Relaxed structures: Al0.6875Ga0.3125As/Ge on GaAs(110)

Each layer is strained to the substrate's lattice, and an alloy is one quasirandom cell.

A superlattice of the two layers (Al22As32Ga10Ge64), relaxed in r2SCAN:
128
Lattice="7.9917 0 0 0 11.302 0 0 0 32.0193" pbc="T T T"
As 1.997 4.182 1.027
As 5.995 4.179 1.025
Al 3.998 5.606 1.006
Al 7.99 5.609 1.004
As 1.999 9.832 1.027
As 5.993 9.834 1.028
Al 0.002 11.258 1.009
Al 3.995 11.259 1.006
As 0 1.328 3.036
As 3.996 1.327 3.036
Al 1.999 2.736 3.016
Al 5.992 2.736 3.016
As 0.002 6.977 3.035
As 3.992 6.978 3.035
Al 1.995 8.389 3.018
Ga 5.994 8.387 3.019
As 1.995 4.161 5.01
As 5.996 4.16 5.011
Ga 3.997 5.577 5.034
Al 7.99 5.577 5.031
As 2.001 9.811 5.011
As 5.99 9.811 5.015
Ga 0 11.219 5.034
Al 3.994 11.226 5.033
As 3.997 1.336 7.028
As 7.991 1.338 7.03
Al 1.999 2.749 7.011
Al 5.992 2.749 7.011
As 0 6.984 7.029
As 3.996 6.986 7.033
Ga 1.997 8.402 7.015
Ga 5.995 8.4 7.017
As 1.996 4.161 9.01
As 5.996 4.16 9.009
Al 3.997 5.57 9.029
Al 7.99 5.576 9.027
As 1.999 9.813 9.016
As 5.993 9.814 9.014
Al 0.001 11.221 9.023
Al 3.995 11.223 9.023
As 0 1.335 11.024
As 3.996 1.334 11.025
Al 1.999 2.746 11.007
Al 5.993 2.746 11.007
As 0.002 6.984 11.028
As 3.993 6.986 11.026
Al 1.995 8.398 11.011
Ga 5.994 8.397 11.012
As 1.995 4.158 12.998
As 5.996 4.156 12.999
Ga 3.997 5.57 13.028
Al 7.99 5.57 13.025
As 2.001 9.802 13.003
As 5.99 9.802 13.006
Ga 0 11.205 13.021
Al 3.994 11.211 13.017
As 0 1.362 14.999
As 3.997 1.358 15.001
Al 2.001 2.786 15.023
Al 5.991 2.786 15.024
As 0 7.017 15.009
As 3.996 7.022 15.008
Ga 1.996 8.454 15.053
Ga 5.997 8.452 15.052
Ge 1.997 4.265 16.987
Ge 5.995 4.266 16.988
Ge 1.998 9.915 16.999
Ge 5.994 9.916 16.997
Ge 0 0.023 17.063
Ge 3.996 0.022 17.067
Ge 0 5.676 17.069
Ge 3.996 5.675 17.065
Ge 0 1.509 19.016
Ge 3.996 1.509 19.018
Ge 1.998 2.924 19.027
Ge 5.994 2.924 19.027
Ge 0 7.157 19.017
Ge 3.996 7.156 19.015
Ge 1.998 8.568 19.034
Ge 5.994 8.568 19.033
Ge 0 0.084 21.013
Ge 3.996 0.084 21.013
Ge 1.998 4.319 21.032
Ge 5.994 4.319 21.032
Ge 0 5.733 21.014
Ge 3.996 5.733 21.013
Ge 1.998 9.973 21.032
Ge 5.994 9.973 21.032
Ge 0 1.495 23.014
Ge 3.996 1.495 23.015
Ge 1.998 2.909 23.03
Ge 5.994 2.909 23.029
Ge 0 7.145 23.014
Ge 3.996 7.145 23.014
Ge 1.998 8.559 23.029
Ge 5.994 8.559 23.029
Ge 0 0.083 25.014
Ge 3.996 0.083 25.014
Ge 1.998 4.321 25.029
Ge 5.994 4.321 25.029
Ge 0 5.735 25.014
Ge 3.996 5.735 25.015
Ge 1.998 9.972 25.028
Ge 5.994 9.972 25.028
Ge 0 1.497 27.012
Ge 3.996 1.497 27.011
Ge 1.998 2.911 27.031
Ge 5.994 2.911 27.03
Ge 0 7.148 27.011
Ge 3.996 7.148 27.012
Ge 1.998 8.562 27.03
Ge 5.994 8.561 27.031
Ge 0 0.1 29.015
Ge 3.996 0.1 29.014
Ge 1.998 4.337 29.027
Ge 5.994 4.337 29.026
Ge 0 5.751 29.014
Ge 3.996 5.751 29.016
Ge 1.998 9.988 29.026
Ge 5.994 9.988 29.028
Ge 1.998 2.846 30.973
Ge 5.994 2.846 30.97
Ge 1.998 8.497 30.972
Ge 5.994 8.498 30.975
Ge -0.001 1.436 31.059
Ge 3.997 1.436 31.057
Ge 0 7.088 31.057
Ge 3.997 7.088 31.06
